Relaxed structures: Cd(0001) on Ta-ended TaN(0001) (tungsten carbide structure)

The metal film is strained to fit the substrate, and the learned potential PET-MAD placed it. DFT then relaxed the substrate's upper half and the film's two nearest planes, with the rest of the film rigid.

The strained film alone (28 Cd atoms), relaxed in r2SCAN+rVV10:
28
Lattice="-1.4649 7.6119 0 -7.3246 2.5373 0 0 0 28.8265" pbc="T T F"
Cd -4.413 5.879 14.664
Cd -7.353 5.956 14.66
Cd -5.82 8.464 14.661
Cd -1.465 0.829 14.791
Cd -5.88 3.385 14.774
Cd -1.455 5.931 14.771
Cd -2.935 3.386 14.888
Cd -1.489 7.619 17.594
Cd -2.331 1.825 17.678
Cd -4.617 3.638 17.666
Cd -1.907 4.711 17.668
Cd -6.908 5.422 17.73
Cd -4.207 6.564 17.728
Cd -6.538 8.332 17.723
Cd -0.661 1.571 20.429
Cd -5.684 2.296 20.429
Cd -2.963 3.383 20.429
Cd -5.265 5.196 20.429
Cd -2.545 6.283 20.429
Cd -7.567 7.008 20.429
Cd -4.847 8.095 20.429
Cd -2.335 1.812 23.215
Cd -4.637 3.625 23.215
Cd -1.917 4.712 23.215
Cd -6.94 5.437 23.215
Cd -4.219 6.525 23.215
Cd -1.498 7.612 23.215
Cd -6.521 8.337 23.215

The substrate's slab alone (21 N and 21 Ta atoms), relaxed in r2SCAN+rVV10:
42
Lattice="-1.4649 7.6119 0 -7.3246 2.5373 0 0 0 28.8265" pbc="T T F"
N -1.464 0.846 5.5
N -5.859 3.384 5.5
N -2.929 3.383 5.5
N -7.324 5.921 5.5
N -4.394 5.921 5.5
N -1.464 5.921 5.5
N -5.859 8.458 5.5
Ta 0 0 6.539
Ta -4.394 2.537 6.539
Ta -1.465 2.537 6.539
Ta -5.859 5.074 6.539
Ta -2.93 5.074 6.539
Ta -7.324 7.612 6.539
Ta -4.395 7.612 6.539
N -1.465 0.846 8.089
N -5.86 3.383 8.089
N -2.93 3.383 8.089
N -7.325 5.92 8.089
N -4.395 5.92 8.089
N -1.465 5.92 8.089
N -5.86 8.458 8.089
Ta -0.001 0 9.496
Ta -4.395 2.537 9.496
Ta -1.465 2.537 9.496
Ta -5.86 5.074 9.496
Ta -2.93 5.074 9.496
Ta -7.325 7.612 9.496
Ta -4.395 7.612 9.496
N -1.465 0.845 10.913
N -5.86 3.383 10.913
N -2.93 3.383 10.913
N -7.325 5.92 10.913
N -4.395 5.92 10.913
N -1.465 5.92 10.913
N -5.86 8.457 10.913
Ta -4.398 2.535 12.368
Ta -1.468 2.535 12.368
Ta -5.863 5.072 12.368
Ta -2.933 5.072 12.368
Ta -7.328 7.61 12.368
Ta -4.398 7.61 12.368
Ta -1.468 7.61 12.368

The strained film alone (28 Cd atoms), relaxed in r2SCAN+rVV10:
28
Lattice="-1.4649 7.6119 0 -7.3246 2.5373 0 0 0 28.8265" pbc="T T F"
Cd -0.532 1.673 14.68
Cd -5.554 2.398 14.68
Cd -2.834 3.485 14.68
Cd -5.136 5.297 14.68
Cd -2.415 6.385 14.68
Cd -7.438 7.11 14.68
Cd -4.717 8.197 14.68
Cd -2.213 1.921 17.489
Cd -7.235 2.646 17.489
Cd -4.515 3.734 17.489
Cd -1.794 4.821 17.489
Cd -6.817 5.546 17.489
Cd -4.096 6.633 17.489
Cd -6.398 8.446 17.489
Cd -0.537 1.673 20.218
Cd -5.559 2.398 20.218
Cd -2.839 3.486 20.218
Cd -5.141 5.298 20.218
Cd -2.42 6.385 20.218
Cd -7.443 7.11 20.218
Cd -4.722 8.198 20.218
Cd -2.211 1.915 23.003
Cd -7.234 2.64 23.003
Cd -4.513 3.727 23.003
Cd -1.792 4.815 23.003
Cd -6.815 5.54 23.003
Cd -4.095 6.627 23.003
Cd -6.396 8.439 23.003
